Relaxed crystal structures

KNiPO4·H2O (Pmn21), relaxed in r2SCAN:
{"group": "Pmn2_1", "cell": {"a": 5.537, "b": 8.2, "c": 4.713}, "sites": [["K", "2a", 0, 0.0468, 0], ["Ni", "2a", 0, 0.4843, 0.1356], ["H", "4b", 0.1405, 0.3092, 0.5518], ["P", "2a", 0, 0.71, 0.5606], ["O", "2a", 0, 0.2919, 0.4298], ["O", "2a", 0, 0.6815, 0.881], ["O", "2a", 0, 0.8913, 0.4968], ["O", "4b", 0.2226, 0.6237, 0.4162]]}

K2Ni(PO4)(OH) (P21/m), relaxed in r2SCAN:
{"group": "P2_1/m", "cell": {"a": 6.908, "b": 6.443, "c": 6.178, "beta": 77.95}, "sites": [["Ni", "2a", 0, 0, 0], ["K", "2e", -0.0739, 0.25, 0.4977], ["K", "2e", 0.4997, 0.25, 0.2758], ["P", "2e", 0.293, 0.25, 0.7977], ["O", "2e", 0.1932, 0.25, 0.0528], ["O", "2e", 0.5173, 0.25, 0.7555], ["O", "4f", 0.2124, 0.0543, 0.7002], ["O", "2e", 0.8463, 0.25, 0.9421], ["H", "2e", 0.7235, 0.25, 0.8891]]}

Cs2Ni(PO4)(OH) (P21), relaxed in r2SCAN:
{"group": "P2_1", "cell": {"a": 10.324, "b": 5.167, "c": 6.709, "beta": 78.42}, "sites": [["Ni", "2a", -0.0205, 0, 0.0166], ["P", "2a", 0.2378, -0.0393, -0.1507], ["O", "2a", 0.1659, 0.2099, -0.0483], ["O", "2a", 0.1219, -0.214, -0.2001], ["O", "2a", 0.3073, -0.1659, 0.0059], ["O", "2a", 0.3351, 0.0191, -0.3484], ["O", "2a", 0.0519, -0.2505, 0.2087], ["H", "2a", 0.1473, -0.2248, 0.171], ["Cs", "2a", 0.1496, 0.2848, 0.4163], ["Cs", "2a", 0.4844, 0.4642, -0.2438]]}

Tl2Ni(PO4)(OH) (P21), relaxed in r2SCAN:
{"group": "P2_1", "cell": {"a": 10.7, "b": 5.04, "c": 6.308, "beta": 65.26}, "sites": [["Ni", "2a", -0.0287, 0, 0.0065], ["P", "2a", 0.2511, -0.0034, -0.178], ["O", "2a", 0.1504, 0.1951, 0.0082], ["O", "2a", 0.1533, -0.2108, -0.2198], ["O", "2a", 0.3436, -0.1344, -0.0805], ["O", "2a", 0.3342, 0.1474, -0.4061], ["O", "2a", -0.0081, -0.2372, 0.2599], ["H", "2a", 0.0722, -0.1528, 0.2628], ["Tl", "2a", 0.2133, 0.4436, 0.401], ["Tl", "2a", 0.486, 0.4388, -0.2082]]}

Cs2Ni(PO4)(OH) (P21/m), relaxed in r2SCAN:
{"group": "P2_1/m", "cell": {"a": 7.383, "b": 6.613, "c": 6.867, "beta": 75.48}, "sites": [["Ni", "2a", 0, 0, 0], ["Cs", "2e", -0.1026, 0.25, 0.5081], ["Cs", "2e", 0.4684, 0.25, 0.2825], ["P", "2e", 0.2833, 0.25, 0.8238], ["O", "2e", 0.1721, 0.25, 0.0534], ["O", "2e", 0.4944, 0.25, 0.7954], ["O", "4f", 0.2143, 0.0585, 0.7336], ["O", "2e", 0.8605, 0.25, 0.9411], ["H", "2e", 0.7353, 0.25, 0.9231]]}

Cs2Ni(PO4)(OH) (Cc), relaxed in r2SCAN:
{"group": "Cc", "cell": {"a": 6.912, "b": 19.646, "c": 5.221, "beta": 81.02}, "sites": [["Ni", "4a", -0.0075, -0.0099, 0.002], ["P", "4a", 0.1332, 0.116, -0.0558], ["O", "4a", 0.0408, 0.083, 0.2098], ["O", "4a", 0.1812, 0.053, -0.2442], ["O", "4a", -0.0221, 0.1628, -0.1415], ["O", "4a", 0.3221, 0.1545, -0.038], ["O", "4a", -0.2097, 0.0382, -0.2043], ["H", "4a", -0.1797, 0.0861, -0.182], ["Cs", "4a", 0.5332, 0.0793, 0.3565], ["Cs", "4a", 0.1329, 0.2435, 0.4042]]}

Cs2Ni(PO4)(OH) (Cc), relaxed in r2SCAN+U:
{"group": "Cc", "cell": {"a": 6.931, "b": 19.614, "c": 5.234, "beta": 80.98}, "sites": [["Ni", "4a", -0.0075, -0.0105, 0.002], ["P", "4a", 0.1338, 0.1162, -0.056], ["O", "4a", 0.0409, 0.0832, 0.2086], ["O", "4a", 0.1808, 0.0532, -0.2443], ["O", "4a", -0.0202, 0.1634, -0.1418], ["O", "4a", 0.3228, 0.1544, -0.0378], ["O", "4a", -0.2104, 0.0383, -0.2039], ["H", "4a", -0.1805, 0.0862, -0.1805], ["Cs", "4a", 0.5327, 0.0792, 0.357], ["Cs", "4a", 0.1334, 0.2437, 0.4028]]}

Rb2Ni(PO4)(OH) (Cc), relaxed in r2SCAN:
{"group": "Cc", "cell": {"a": 6.622, "b": 18.971, "c": 5.162, "beta": 80.94}, "sites": [["Ni", "4a", -0.0078, -0.01, 0.002], ["P", "4a", 0.1447, 0.1195, -0.0505], ["O", "4a", 0.0301, 0.0856, 0.2109], ["O", "4a", 0.1944, 0.0545, -0.2426], ["O", "4a", -0.0036, 0.1712, -0.1483], ["O", "4a", 0.343, 0.1551, -0.0091], ["O", "4a", -0.2184, 0.0415, -0.205], ["H", "4a", -0.1859, 0.0909, -0.1837], ["Rb", "4a", 0.5328, 0.0737, 0.3512], ["Rb", "4a", 0.1428, 0.2445, 0.398]]}

Cs2Ni(PO4)(OH) (P21/m), relaxed in r2SCAN:
{"group": "P2_1/m", "cell": {"a": 8.397, "b": 6.037, "c": 7.884, "beta": 104.26}, "sites": [["Ni", "2a", 0, 0, 0], ["Cs", "2e", 0.14, 0.25, 0.4135], ["Cs", "2e", 0.5784, 0.25, 0.2203], ["P", "2e", 0.2067, 0.25, -0.1338], ["O", "2e", 0.1863, 0.25, 0.0606], ["O", "2e", 0.3854, 0.25, -0.1442], ["O", "4f", 0.1177, 0.0365, -0.2157], ["O", "2e", -0.1469, 0.25, -0.1113], ["H", "2e", -0.2465, 0.25, -0.0722]]}

Cs2Ni(PO4)(OH) (P21/m), relaxed in r2SCAN:
{"group": "P2_1/m", "cell": {"a": 8.633, "b": 6.296, "c": 6.891, "beta": 66}, "sites": [["Ni", "2a", 0, 0, 0], ["Cs", "2e", -0.1573, 0.25, 0.5192], ["Cs", "2e", 0.4523, 0.25, 0.2765], ["P", "2e", 0.2796, 0.25, 0.8503], ["O", "2e", 0.1405, 0.25, 0.0866], ["O", "2e", 0.4608, 0.25, 0.8337], ["O", "4f", 0.2417, 0.047, 0.7488], ["O", "2e", 0.9062, 0.25, 0.9036], ["H", "2e", 0.7916, 0.25, 0.009]]}
